Relaxed structures: Immm K2PtS2(011) on F-43m InP(100)

5 cells of K2PtS2(011) on 6 of InP(100), with [11-1] along [001]; the film is strained by +3.1% and −4.4% in the plane and +0.8% along its normal. The learned potential PET-MAD placed the film on the substrate, for up to three pairs of terminations. DFT then relaxed up to 6 Å on each side of the interface, with the rest of the substrate held and the rest of the film rigid, and the same atoms of each slab alone.

The interface (48 In, 40 K, 48 P, 20 Pt and 40 S atoms), relaxed in r2SCAN+rVV10:
196
Lattice="4.162 4.162 0 -12.4861 12.4861 0 0 0 57.6" pbc="T T F"
In -0.001 0.005 6.658
In -4.163 4.167 6.658
In -8.325 8.329 6.658
P 0.001 2.387 6.866
P 0.001 5.946 6.863
P -4.161 6.549 6.866
P -4.161 10.108 6.863
P -8.323 10.711 6.866
P -8.323 14.27 6.863
In 2.082 2.08 8.418
In -2.08 6.242 8.418
In 2.078 6.243 8.419
In -6.242 10.404 8.418
In -2.084 10.405 8.419
In -6.247 14.567 8.419
P -2.088 4.161 9.906
P 2.088 4.16 9.907
P -6.25 8.323 9.906
P -2.074 8.322 9.907
P -10.412 12.485 9.906
P -6.236 12.485 9.907
In 0 0 11.37
In -4.162 4.162 11.37
In 0 4.162 11.37
In -8.324 8.324 11.37
In -4.162 8.324 11.37
In -8.324 12.486 11.37
P 0 2.081 12.842
P -4.162 6.243 12.842
P 0 6.243 12.842
P -8.324 10.405 12.842
P -4.162 10.405 12.842
P -8.324 14.567 12.842
In -2.081 2.081 14.313
In 2.081 2.081 14.313
In -6.243 6.243 14.313
In -2.081 6.243 14.313
In -10.405 10.405 14.313
In -6.243 10.405 14.313
P -2.081 4.162 15.785
P 2.081 4.162 15.785
P -6.243 8.324 15.785
P -2.081 8.324 15.785
P -10.405 12.486 15.785
P -6.243 12.486 15.785
In 0 0 17.256
In -4.162 4.162 17.256
In 0 4.162 17.256
In -8.324 8.324 17.256
In -4.162 8.324 17.256
In -8.324 12.486 17.256
P 0 2.081 18.728
P -4.162 6.243 18.728
P 0 6.243 18.728
P -8.324 10.405 18.728
P -4.162 10.405 18.728
P -8.324 14.567 18.728
In -2.081 2.081 20.199
In 2.081 2.081 20.199
In -6.243 6.243 20.199
In -2.081 6.243 20.199
In -10.405 10.405 20.199
In -6.243 10.405 20.199
P -2.081 4.162 21.671
P 2.081 4.162 21.671
P -6.243 8.324 21.671
P -2.081 8.324 21.671
P -10.405 12.486 21.671
P -6.243 12.486 21.671
In 0 0 23.142
In -4.162 4.162 23.142
In 0 4.162 23.142
In -8.324 8.324 23.142
In -4.162 8.324 23.142
In -8.324 12.486 23.142
P 0.061 2.077 24.649
P -0.059 6.237 24.632
P -4.202 6.263 24.6
P -8.332 10.404 24.582
P -4.134 10.402 24.603
P -8.308 14.556 24.603
In 2.074 6.216 26.03
In -6.246 10.386 26.024
In -6.236 6.331 26.14
In -2.186 6.4 26.125
In -6.234 14.526 26.084
In -10.302 14.421 26.165
P -2.423 4.186 27.548
P -5.94 12.438 27.542
In -0.046 4.13 27.556
P 2.344 4.129 27.639
P -6.509 8.401 27.688
P -1.84 8.429 27.7
P -10.559 12.361 27.71
In -4.172 8.842 28.357
In -8.206 12.053 28.409
K -8.164 15.178 30.249
K -4.76 12.895 30.432
K -2.314 5.458 30.553
K -5.726 6.884 30.6
S -4.273 9.775 30.84
K 1.066 3.903 30.879
S -7.684 11.67 30.948
S -0.875 8.19 31.169
S -1.701 2.518 31.288
S -10.811 13.454 31.288
Pt -6.324 9.967 32.068
Pt -2.975 8.289 32.252
Pt -9.622 11.702 32.316
Pt -0.4 0.945 32.496
Pt 0.393 6.699 32.484
S -5.115 8.416 33.386
S -8.277 10.021 33.411
S -1.74 6.79 33.605
S -11.592 11.75 33.614
S 1.699 5.106 33.71
K -6.963 12.858 33.987
K -4.462 5.353 34.097
K -3.669 11.115 34.076
K -1.107 3.733 34.158
K -10.227 14.54 34.161
K 3.439 4.477 36.238
K 0.109 6.142 36.238
K -3.22 7.807 36.238
K -6.55 9.471 36.238
K -9.88 11.136 36.238
S 0.654 3.079 36.777
S -2.675 4.744 36.777
S -6.005 6.408 36.777
S -5.173 12.235 36.777
S -8.502 13.9 36.777
Pt -1.408 3.121 37.992
Pt -4.738 4.786 37.992
Pt -3.905 10.613 37.992
Pt -7.235 12.277 37.992
Pt -10.565 13.942 37.992
S -0.143 1.492 39.205
S 0.69 7.319 39.205
S -2.64 8.984 39.205
S -5.97 10.648 39.205
S -9.299 12.313 39.205
K 1.235 4.251 39.753
K -2.094 5.916 39.753
K -5.424 7.581 39.753
K -8.754 9.246 39.753
K -7.921 15.073 39.753
K -1.714 2.495 41.907
K -0.882 8.322 41.907
K -4.211 9.987 41.907
K -7.541 11.652 41.907
K -10.87 13.317 41.907
S 2.993 3.594 42.446
S -0.337 5.259 42.446
S -3.666 6.924 42.446
S -6.996 8.589 42.446
S -6.164 14.416 42.446
Pt 0.931 3.637 43.662
Pt -2.399 5.301 43.662
Pt -5.729 6.966 43.662
Pt -4.896 12.793 43.662
Pt -8.226 14.458 43.662
S -1.134 3.672 44.874
S -4.463 5.337 44.874
S -3.631 11.164 44.874
S -6.96 12.829 44.874
S -10.29 14.494 44.874
K -0.588 0.605 45.422
K 0.244 6.432 45.422
K -3.085 8.097 45.422
K -6.415 9.761 45.422
K -9.744 11.426 45.422
K 0.64 3.062 47.527
K -2.689 4.727 47.527
K -6.019 6.392 47.527
K -5.186 12.219 47.527
K -8.516 13.883 47.527
S 2.022 5.824 48.076
S -1.308 7.489 48.076
S -4.637 9.153 48.076
S -7.967 10.818 48.076
S -11.296 12.483 48.076
Pt 3.295 4.209 49.293
Pt -0.035 5.874 49.293
Pt -3.364 7.539 49.293
Pt -6.694 9.204 49.293
Pt -10.024 10.869 49.293
S 1.258 4.298 50.535
S -2.072 5.963 50.535
S -5.401 7.628 50.535
S -8.731 9.293 50.535
S -7.899 15.12 50.535
K -1.504 2.945 50.965
K -0.672 8.772 50.965
K -4.002 10.437 50.965
K -7.331 12.102 50.965
K -10.661 13.766 50.965

The strained slab of Immm K2PtS2(011) alone (40 K, 20 Pt and 40 S atoms), relaxed in r2SCAN+rVV10:
100
Lattice="4.162 4.162 0 -12.4861 12.4861 0 0 0 33.6" pbc="T T F"
K 1.031 3.831 6.695
K -2.298 5.496 6.693
K -5.626 7.16 6.695
K -4.794 12.988 6.694
K -8.123 14.654 6.692
S -1.729 2.471 7.063
S -0.896 8.297 7.063
S -4.226 9.963 7.065
S -7.555 11.629 7.063
S -10.885 13.293 7.064
Pt -0.437 0.893 8.314
Pt 0.396 6.719 8.315
Pt -2.933 8.384 8.315
Pt -6.264 10.05 8.315
Pt -9.592 11.714 8.315
S 1.674 5.112 9.547
S -1.657 6.775 9.546
S -4.986 8.442 9.546
S -8.316 10.106 9.547
S -11.645 11.771 9.545
K -1.111 3.704 10.088
K -4.443 5.367 10.091
K -3.61 11.196 10.09
K -6.939 12.861 10.089
K -10.269 14.524 10.09
K 3.451 4.498 12.213
K 0.122 6.162 12.213
K -3.208 7.827 12.213
K -6.537 9.492 12.213
K -9.867 11.157 12.213
S 0.666 3.1 12.753
S -2.663 4.764 12.753
S -5.993 6.429 12.753
S -5.16 12.256 12.753
S -8.49 13.921 12.753
Pt -1.396 3.142 13.968
Pt -4.725 4.806 13.968
Pt -3.893 10.633 13.968
Pt -7.223 12.298 13.968
Pt -10.552 13.963 13.968
S -0.13 1.513 15.18
S 0.702 7.34 15.18
S -2.628 9.004 15.18
S -5.957 10.669 15.18
S -9.287 12.334 15.18
K 1.248 4.272 15.728
K -2.082 5.937 15.728
K -5.412 7.602 15.728
K -8.741 9.267 15.728
K -7.909 15.094 15.728
K -1.702 2.516 17.883
K -0.869 8.343 17.883
K -4.199 10.008 17.883
K -7.528 11.673 17.883
K -10.858 13.337 17.883
S 3.005 3.615 18.422
S -0.324 5.28 18.422
S -3.654 6.945 18.422
S -6.984 8.61 18.422
S -6.151 14.436 18.422
Pt 0.943 3.657 19.637
Pt -2.387 5.322 19.637
Pt -5.716 6.987 19.637
Pt -4.884 12.814 19.637
Pt -8.213 14.479 19.637
S -1.121 3.693 20.85
S -4.451 5.358 20.85
S -3.619 11.185 20.85
S -6.948 12.85 20.85
S -10.278 14.514 20.85
K -0.576 0.626 21.398
K 0.257 6.453 21.398
K -3.073 8.117 21.398
K -6.402 9.782 21.398
K -9.732 11.447 21.398
K 0.653 3.083 23.503
K -2.677 4.748 23.503
K -6.006 6.412 23.503
K -5.174 12.239 23.503
K -8.504 13.904 23.503
S 2.034 5.845 24.052
S -1.295 7.509 24.052
S -4.625 9.174 24.052
S -7.954 10.839 24.052
S -11.284 12.504 24.052
Pt 3.307 4.23 25.269
Pt -0.022 5.895 25.269
Pt -3.352 7.56 25.269
Pt -6.682 9.225 25.269
Pt -10.011 10.889 25.269
S 1.27 4.319 26.511
S -2.059 5.984 26.511
S -5.389 7.649 26.511
S -8.719 9.314 26.511
S -7.886 15.14 26.511
K -1.492 2.966 26.941
K -0.66 8.793 26.941
K -3.989 10.458 26.941
K -7.319 12.122 26.941
K -10.648 13.787 26.941

The interface (48 In, 40 K, 48 P, 20 Pt and 40 S atoms), relaxed in r2SCAN+rVV10:
196
Lattice="4.162 4.162 0 -12.4861 12.4861 0 0 0 60.48" pbc="T T F"
P 0.004 6.188 6.703
P -4.158 10.35 6.703
P -8.32 14.512 6.703
In -1.606 6.25 8.525
In 1.602 6.253 8.535
In -5.768 10.412 8.525
In -2.56 10.415 8.535
In -9.93 14.574 8.525
In -6.722 14.577 8.535
P -2.086 4.17 9.936
P 2.081 4.167 9.933
P -6.248 8.332 9.936
P -2.081 8.329 9.933
P -10.41 12.494 9.936
P -6.243 12.491 9.933
In -0.003 0.025 11.432
In -0.002 4.137 11.428
In -4.165 4.187 11.432
In -8.328 8.349 11.432
In -4.164 8.3 11.428
In -8.326 12.461 11.428
P 0 2.081 12.896
P -4.162 6.243 12.896
P 0 6.243 12.896
P -8.324 10.405 12.896
P -4.162 10.405 12.896
P -8.324 14.567 12.896
In -2.081 2.081 14.368
In 2.081 2.081 14.368
In -6.243 6.243 14.368
In -2.081 6.243 14.368
In -10.405 10.405 14.368
In -6.243 10.405 14.368
P -2.081 4.162 15.839
P 2.081 4.162 15.839
P -6.243 8.324 15.839
P -2.081 8.324 15.839
P -10.405 12.486 15.839
P -6.243 12.486 15.839
In 0 0 17.311
In -4.162 4.162 17.311
In 0 4.162 17.311
In -8.324 8.324 17.311
In -4.162 8.324 17.311
In -8.324 12.486 17.311
P 0 2.081 18.782
P -4.162 6.243 18.782
P 0 6.243 18.782
P -8.324 10.405 18.782
P -4.162 10.405 18.782
P -8.324 14.567 18.782
In -2.081 2.081 20.254
In 2.081 2.081 20.254
In -6.243 6.243 20.254
In -2.081 6.243 20.254
In -10.405 10.405 20.254
In -6.243 10.405 20.254
P -2.081 4.162 21.725
P 2.081 4.162 21.725
P -6.243 8.324 21.725
P -2.081 8.324 21.725
P -10.405 12.486 21.725
P -6.243 12.486 21.725
In 0 0 23.197
In -4.162 4.162 23.197
In 0 4.162 23.197
In -8.324 8.324 23.197
In -4.162 8.324 23.197
In -8.324 12.486 23.197
P 0 2.081 24.668
P -4.162 6.243 24.668
P 0 6.243 24.668
P -8.324 10.405 24.668
P -4.162 10.405 24.668
P -8.324 14.567 24.668
In -2.061 6.216 26.142
In 2.066 6.255 26.146
In -6.235 10.449 26.139
In -2.101 10.424 26.148
In -6.254 14.524 26.142
In -10.389 14.574 26.145
P 2.058 4.186 27.639
P -2.054 8.303 27.607
P -6.248 8.37 27.605
P -10.41 12.462 27.572
P -2.064 4.153 27.706
P -6.245 12.481 27.696
In 0.009 0.377 29.017
In -4.145 7.933 28.997
In 0.027 3.65 29.115
In -4.176 4.655 29.065
In -8.283 8.804 29.091
In -8.391 12.04 29.074
P 0.635 1.972 30.793
P -4.746 6.328 30.758
P -8.478 10.42 30.939
K -7.845 15.443 33.143
K -6.244 12.036 33.203
K -2.914 5.363 33.345
K -4.588 8.64 33.299
K -1.28 2.061 33.43
S -0.134 6.772 33.941
S -9.244 12.632 33.931
S 1.578 3.458 33.97
S -7.595 9.241 33.974
S -1.819 10.079 33.987
Pt -9.209 10.552 35.131
Pt -10.863 13.886 35.15
Pt -0.048 4.72 35.161
Pt -1.75 8.03 35.172
Pt -3.421 11.36 35.182
S -10.84 11.815 36.315
S -5.045 12.661 36.346
S -0.005 2.661 36.37
S -1.693 5.963 36.361
S -3.381 9.288 36.377
K -3.082 3.199 36.905
K 2.773 4.039 36.901
K -4.758 6.524 36.908
K -6.415 9.88 36.891
K -8.068 13.212 36.869
K 1.021 1.098 39.035
K -0.644 4.428 39.035
K -2.309 7.757 39.035
K -9.801 10.254 39.035
K -3.974 11.087 39.035
S -3.707 4.972 39.574
S 2.12 5.805 39.574
S -5.372 8.302 39.574
S -7.037 11.632 39.574
S -8.702 14.961 39.574
Pt 2.162 3.742 40.789
Pt -5.33 6.24 40.789
Pt 0.497 7.072 40.789
Pt -6.995 9.569 40.789
Pt -8.659 12.899 40.789
S 0.533 5.008 42.002
S -6.959 7.505 42.002
S -1.132 8.337 42.002
S -8.623 10.835 42.002
S -10.288 14.164 42.002
K -0.87 2.224 42.55
K -2.534 5.554 42.55
K -4.199 8.883 42.55
K -5.864 12.213 42.55
K -7.529 15.542 42.55
K 1.536 3.437 44.705
K -0.128 6.766 44.705
K -7.62 9.264 44.705
K -1.793 10.096 44.705
K -9.285 12.593 44.705
S 0.138 0.652 45.244
S -1.527 3.982 45.244
S -3.192 7.311 45.244
S -4.856 10.641 45.244
S -6.521 13.97 45.244
Pt -1.484 1.919 46.459
Pt -3.149 5.249 46.459
Pt -4.814 8.578 46.459
Pt -6.479 11.908 46.459
Pt -8.144 15.238 46.459
S -3.114 3.184 47.672
S 2.713 4.017 47.672
S -4.778 6.514 47.672
S -6.443 9.844 47.672
S -8.108 13.173 47.672
K -0.354 4.563 48.22
K -2.019 7.892 48.22
K -9.511 10.389 48.22
K -3.684 11.222 48.22
K -11.175 13.719 48.22
K -3.724 4.959 50.324
K 2.103 5.791 50.324
K -5.389 8.288 50.324
K -7.053 11.618 50.324
K -8.718 14.947 50.324
S 0.703 3.011 50.874
S -0.962 6.34 50.874
S -8.454 8.838 50.874
S -2.627 9.67 50.874
S -10.119 12.167 50.874
Pt 0.753 0.954 52.091
Pt -0.912 4.283 52.091
Pt -2.576 7.613 52.091
Pt -10.068 10.11 52.091
Pt -4.241 10.943 52.091
S -0.823 2.247 53.333
S -2.487 5.576 53.333
S -4.152 8.906 53.333
S -5.817 12.236 53.333
S -7.482 15.565 53.333
K 1.986 3.646 53.762
K -5.505 6.144 53.762
K 0.321 6.976 53.762
K -7.17 9.473 53.762
K -8.835 12.803 53.762
